Relaxed surfaces of YCuSi2 (C2/m)

Miller indices refer to the conventional cell with roughly a = 16.9 Å, b = 4.0 Å, c = 4.0 Å, beta = 90.5°. A slab's termination, or an adsorbate's site, needn't be the most stable one. Unless it was free, the lattice is the bulk crystal's, which may come from another functional.

A (001) slab (6 Cu, 12 Si and 6 Y atoms), relaxed in r2SCAN:
24
Lattice="4.008 0 0 -2.004 8.4258 0 0 0 25.5265" pbc="T T F"
Si 0 7.823 7.708
Cu 0 5.459 7.784
Y 0 1.658 7.926
Si 2.004 4.068 7.864
Si 0 4.087 9.656
Y 2.004 6.617 9.7
Si 2.004 0.484 9.778
Cu 2.004 2.79 9.909
Cu 0 5.355 11.641
Y 0 1.562 11.809
Si 0 7.643 11.763
Si 2.004 4.058 11.892
Si 0 4.02 13.634
Y 2.004 6.516 13.717
Si 2.004 0.435 13.763
Cu 2.004 2.722 13.885
Cu 0 5.288 15.617
Si 0 7.594 15.748
Y 0 1.461 15.827
Si 2.004 3.991 15.871
Y 2.004 6.42 17.6
Cu 2.004 2.619 17.742
Si 0 4.01 17.663
Si 2.004 0.255 17.818

A (110) slab (6 Cu, 12 Si and 6 Y atoms), relaxed in r2SCAN:
24
Lattice="3.9931 0 0 0.1835 8.6589 0 0 0 26.2062" pbc="T T F"
Y 3.112 5.821 7.921
Si 0.986 3.658 8.248
Cu 2.962 2.451 8.521
Si 2.973 0.154 8.842
Si 1.156 7.579 9.259
Cu 1.231 5.378 10.02
Si 3.224 4.078 10.197
Y 1.004 1.628 10.723
Y 3.178 7.032 11.563
Si 0.972 4.553 12.216
Cu 2.941 3.276 12.393
Si 2.998 1.064 12.955
Si 1.179 8.522 13.252
Cu 1.236 6.311 13.813
Si 3.204 5.034 13.991
Y 0.998 2.555 14.643
Y 3.173 7.959 15.483
Si 0.952 5.508 16.009
Cu 2.946 4.209 16.186
Si 3.02 2.007 16.947
Si 1.02 0.773 17.365
Cu 1.214 7.135 17.685
Si 3.19 5.928 17.958
Y 1.064 3.765 18.286
